Relaxed structures from a DFT study of these cases:
- an antiparallel bilayer of PtSe2 in AbC AcB stacking; at -4% biaxial strain, sites lettered from the bottom, anions in capitals
- an antiparallel bilayer of PtSe2 midway between AbC AcB and AbC BaC stacking; at -4% biaxial strain, sites lettered from the bottom, anions in capitals
- an antiparallel bilayer of PtSe2 in AbC CbA stacking; at -4% biaxial strain, sites lettered from the bottom, anions in capitals
- an antiparallel bilayer of PtSe2 sliding from AbC AcB to AbC BaC stacking; at -4% biaxial strain, sites lettered from the bottom, anions in capitals
- an antiparallel bilayer of PtSe2 with its upper layer shifted 1/6 of the cell's long diagonal from AbC CbA stacking; at -4% biaxial strain, sites lettered from the bottom, anions in capitals
- an antiparallel bilayer of PtSe2 with its upper layer shifted 5/12 of the cell's long diagonal from AbC CbA stacking; at -4% biaxial strain, sites lettered from the bottom, anions in capitals

They can include metastable forms, forms that only their symmetry keeps from distorting, and reference structures, such as a clean host or a free molecule. Many lattices were held, and may come from another functional.

A free-standing sheet (1 Pt and 2 Se atoms), relaxed in r2SCAN+rVV10:
3
Lattice="3.0655 -1.7698 0 3.0655 1.7698 0 0 0 17" pbc="T T F"
Se 0 0 7.089
Pt 2.044 0 8.5
Se 4.087 0 9.911

A free-standing sheet (2 Pt and 4 Se atoms), relaxed in r2SCAN+rVV10:
6
Lattice="3.0655 -1.7698 0 3.0655 1.7698 0 0 0 23" pbc="T T F"
Se 0 0 6.747
Pt 2.044 0 8.159
Se 4.087 0 9.571
Se 4.087 0 13.429
Pt 2.044 0 14.841
Se 0 0 16.253

A free-standing sheet (2 Pt and 4 Se atoms), relaxed in r2SCAN+rVV10 with the layers' lateral shift held:
6
Lattice="3.0655 -1.7698 0 3.0655 1.7698 0 0 0 23" pbc="T T F"
Se 0.002 0 6.888
Pt 2.045 0 8.3
Se 4.084 0 9.712
Se 5.112 0 13.288
Pt 3.064 0 14.7
Se 1.02 0 16.112

A free-standing sheet (2 Pt and 4 Se atoms), relaxed in r2SCAN+rVV10:
6
Lattice="3.0655 -1.7698 0 3.0655 1.7698 0 0 0 23" pbc="T T F"
Se 0 0 7.109
Pt 2.044 0 8.524
Se 4.087 0 9.931
Se 0 0 13.067
Pt 4.087 0 14.478
Se 2.044 0 15.891

A free-standing sheet (2 Pt and 4 Se atoms), relaxed in r2SCAN+rVV10 with the layers' lateral shift held:
6
Lattice="3.0655 -1.7698 0 3.0655 1.7698 0 0 0 23" pbc="T T F"
Se 0 0 7.066
Pt 2.042 0 8.481
Se 4.089 0 9.889
Se 0.51 0 13.11
Pt 4.598 0 14.52
Se 2.556 0 15.933

A free-standing sheet (2 Pt and 4 Se atoms), relaxed in r2SCAN+rVV10 with the layers' lateral shift held:
6
Lattice="3.0655 -1.7698 0 3.0655 1.7698 0 0 0 23" pbc="T T F"
Se 0.001 0 7.041
Pt 2.043 0 8.454
Se 4.088 0 9.864
Se 1.022 0 13.136
Pt 5.108 0 14.546
Se 3.066 0 15.959

A free-standing sheet (1 Pt and 2 Se atoms), relaxed in r2SCAN+rVV10:
3
Lattice="3.044 -1.7698 0 3.044 1.7698 0 0 0 17" pbc="T T F"
Se 6.083 0 7.082
Pt 2.029 0 8.5
Se 4.064 0 9.918

A free-standing sheet (1 Pt and 2 Se atoms), relaxed in r2SCAN+rVV10:
3
Lattice="3.0869 -1.7698 0 3.0869 1.7698 0 0 0 17" pbc="T T F"
Se 0.005 0 7.097
Pt 2.058 0 8.5
Se 4.111 0 9.903

A free-standing sheet (1 Pt and 2 Se atoms), relaxed in rev-vdW-DF2:
3
Lattice="3.0867 -1.7821 0 3.0867 1.7821 0 0 0 17" pbc="T T F"
Se 0 0 7.082
Pt 2.058 0 8.5
Se 4.116 0 9.918

A free-standing sheet (2 Pt and 4 Se atoms), relaxed in rev-vdW-DF2:
6
Lattice="3.0867 -1.7821 0 3.0867 1.7821 0 0 0 23" pbc="T T F"
Se 0 0 6.78
Pt 2.058 0 8.199
Se 4.116 0 9.619
Se 4.116 0 13.381
Pt 2.058 0 14.801
Se 0 0 16.22

A free-standing sheet (2 Pt and 4 Se atoms), relaxed in rev-vdW-DF2 with the layers' lateral shift held:
6
Lattice="3.0867 -1.7821 0 3.0867 1.7821 0 0 0 23" pbc="T T F"
Se 0.001 0 6.925
Pt 2.06 0 8.345
Se 4.112 0 9.764
Se 5.148 0 13.235
Pt 3.086 0 14.655
Se 1.027 0 16.075

A free-standing sheet (2 Pt and 4 Se atoms), relaxed in rev-vdW-DF2:
6
Lattice="3.0867 -1.7821 0 3.0867 1.7821 0 0 0 23" pbc="T T F"
Se 0 0 7.178
Pt 2.058 0 8.602
Se 4.116 0 10.015
Se 0 0 12.982
Pt 4.116 0 14.4
Se 2.058 0 15.822

A free-standing sheet (2 Pt and 4 Se atoms), relaxed in rev-vdW-DF2 with the layers' lateral shift held:
6
Lattice="3.0867 -1.7821 0 3.0867 1.7821 0 0 0 23" pbc="T T F"
Se 0 0 7.133
Pt 2.056 0 8.557
Se 4.117 0 9.972
Se 0.513 0 13.027
Pt 4.63 0 14.445
Se 2.574 0 15.867

A free-standing sheet (2 Pt and 4 Se atoms), relaxed in rev-vdW-DF2 with the layers' lateral shift held:
6
Lattice="3.0867 -1.7821 0 3.0867 1.7821 0 0 0 23" pbc="T T F"
Se 0.001 0 7.099
Pt 2.057 0 8.521
Se 4.116 0 9.938
Se 1.029 0 13.062
Pt 5.143 0 14.479
Se 3.088 0 15.901

A free-standing sheet (1 Pt and 2 Se atoms), relaxed in rev-vdW-DF2:
3
Lattice="3.0651 -1.7821 0 3.0651 1.7821 0 0 0 17" pbc="T T F"
Se 6.125 0 7.074
Pt 2.043 0 8.5
Se 4.092 0 9.926

A free-standing sheet (1 Pt and 2 Se atoms), relaxed in rev-vdW-DF2:
3
Lattice="3.1083 -1.7821 0 3.1083 1.7821 0 0 0 17" pbc="T T F"
Se 0.005 0 7.09
Pt 2.072 0 8.5
Se 4.139 0 9.91

A free-standing sheet (1 Pt and 2 Se atoms), relaxed in optB86b-vdW:
3
Lattice="3.0842 -1.7807 0 3.0842 1.7807 0 0 0 17" pbc="T T F"
Se 0 0 7.081
Pt 2.056 0 8.5
Se 4.112 0 9.919

A free-standing sheet (2 Pt and 4 Se atoms), relaxed in optB86b-vdW:
6
Lattice="3.0842 -1.7807 0 3.0842 1.7807 0 0 0 23" pbc="T T F"
Se 0 0 6.779
Pt 2.056 0 8.199
Se 4.112 0 9.621
Se 4.112 0 13.379
Pt 2.056 0 14.801
Se 0 0 16.221

A free-standing sheet (2 Pt and 4 Se atoms), relaxed in optB86b-vdW with the layers' lateral shift held:
6
Lattice="3.0842 -1.7807 0 3.0842 1.7807 0 0 0 23" pbc="T T F"
Se 0.002 0 6.923
Pt 2.058 0 8.344
Se 4.109 0 9.764
Se 5.144 0 13.236
Pt 3.083 0 14.656
Se 1.026 0 16.077

A free-standing sheet (2 Pt and 4 Se atoms), relaxed in optB86b-vdW:
6
Lattice="3.0842 -1.7807 0 3.0842 1.7807 0 0 0 23" pbc="T T F"
Se 0 0 7.172
Pt 2.056 0 8.598
Se 4.112 0 10.012
Se 0 0 12.985
Pt 4.112 0 14.405
Se 2.056 0 15.828

A free-standing sheet (2 Pt and 4 Se atoms), relaxed in optB86b-vdW with the layers' lateral shift held:
6
Lattice="3.0842 -1.7807 0 3.0842 1.7807 0 0 0 23" pbc="T T F"
Se 0 0 7.128
Pt 2.054 0 8.552
Se 4.114 0 9.969
Se 0.512 0 13.03
Pt 4.626 0 14.449
Se 2.572 0 15.872

A free-standing sheet (2 Pt and 4 Se atoms), relaxed in optB86b-vdW with the layers' lateral shift held:
6
Lattice="3.0842 -1.7807 0 3.0842 1.7807 0 0 0 23" pbc="T T F"
Se 0.001 0 7.094
Pt 2.055 0 8.517
Se 4.112 0 9.936
Se 1.028 0 13.064
Pt 5.139 0 14.483
Se 3.085 0 15.906

A free-standing sheet (1 Pt and 2 Se atoms), relaxed in optB86b-vdW:
3
Lattice="3.0626 -1.7807 0 3.0626 1.7807 0 0 0 17" pbc="T T F"
Se 6.12 0 7.073
Pt 2.042 0 8.5
Se 4.089 0 9.927

A free-standing sheet (1 Pt and 2 Se atoms), relaxed in optB86b-vdW:
3
Lattice="3.1058 -1.7807 0 3.1058 1.7807 0 0 0 17" pbc="T T F"
Se 0.005 0 7.089
Pt 2.071 0 8.5
Se 4.136 0 9.911

A free-standing sheet (1 Pt and 2 Se atoms), relaxed in LDA:
3
Lattice="3.0583 -1.7657 0 3.0583 1.7657 0 0 0 17" pbc="T T F"
Se 0 0 7.114
Pt 2.039 0 8.5
Se 4.078 0 9.886

A free-standing sheet (2 Pt and 4 Se atoms), relaxed in LDA:
6
Lattice="3.0583 -1.7657 0 3.0583 1.7657 0 0 0 23" pbc="T T F"
Se 0 0 6.855
Pt 2.039 0 8.242
Se 4.078 0 9.631
Se 4.078 0 13.369
Pt 2.039 0 14.758
Se 0 0 16.145

A free-standing sheet (2 Pt and 4 Se atoms), relaxed in LDA with the layers' lateral shift held:
6
Lattice="3.0583 -1.7657 0 3.0583 1.7657 0 0 0 23" pbc="T T F"
Se 0.001 0 7.021
Pt 2.041 0 8.41
Se 4.075 0 9.797
Se 5.1 0 13.203
Pt 3.057 0 14.59
Se 1.018 0 15.979

A free-standing sheet (2 Pt and 4 Se atoms), relaxed in LDA:
6
Lattice="3.0583 -1.7657 0 3.0583 1.7657 0 0 0 23" pbc="T T F"
Se 0 0 7.325
Pt 2.039 0 8.719
Se 4.078 0 10.101
Se 0 0 12.896
Pt 4.078 0 14.284
Se 2.039 0 15.675

A free-standing sheet (2 Pt and 4 Se atoms), relaxed in LDA with the layers' lateral shift held:
6
Lattice="3.0583 -1.7657 0 3.0583 1.7657 0 0 0 23" pbc="T T F"
Se 0 0 7.275
Pt 2.037 0 8.668
Se 4.079 0 10.051
Se 0.508 0 12.946
Pt 4.587 0 14.334
Se 2.551 0 15.725

A free-standing sheet (2 Pt and 4 Se atoms), relaxed in LDA with the layers' lateral shift held:
6
Lattice="3.0583 -1.7657 0 3.0583 1.7657 0 0 0 23" pbc="T T F"
Se 0.002 0 7.235
Pt 2.037 0 8.626
Se 4.078 0 10.012
Se 1.019 0 12.988
Pt 5.096 0 14.374
Se 3.06 0 15.765

A free-standing sheet (1 Pt and 2 Se atoms), relaxed in LDA:
3
Lattice="3.0369 -1.7657 0 3.0369 1.7657 0 0 0 17" pbc="T T F"
Se 6.068 0 7.106
Pt 2.025 0 8.5
Se 4.055 0 9.894

A free-standing sheet (1 Pt and 2 Se atoms), relaxed in LDA:
3
Lattice="3.0797 -1.7657 0 3.0797 1.7657 0 0 0 17" pbc="T T F"
Se 0.006 0 7.122
Pt 2.053 0 8.5
Se 4.101 0 9.878

A free-standing sheet (2 Pt and 4 Se atoms), relaxed in r2SCAN+rVV10 with the layers' lateral shift held:
6
Lattice="3.0655 -1.7698 0 3.0655 1.7698 0 0 0 23" pbc="T T F"
Se 3.066 1.768 6.971
Pt 2.043 -0.001 8.384
Se 4.088 0.003 9.795
Se 1.022 0.439 13.205
Pt 5.108 0.444 14.616
Se 3.066 0.444 16.029
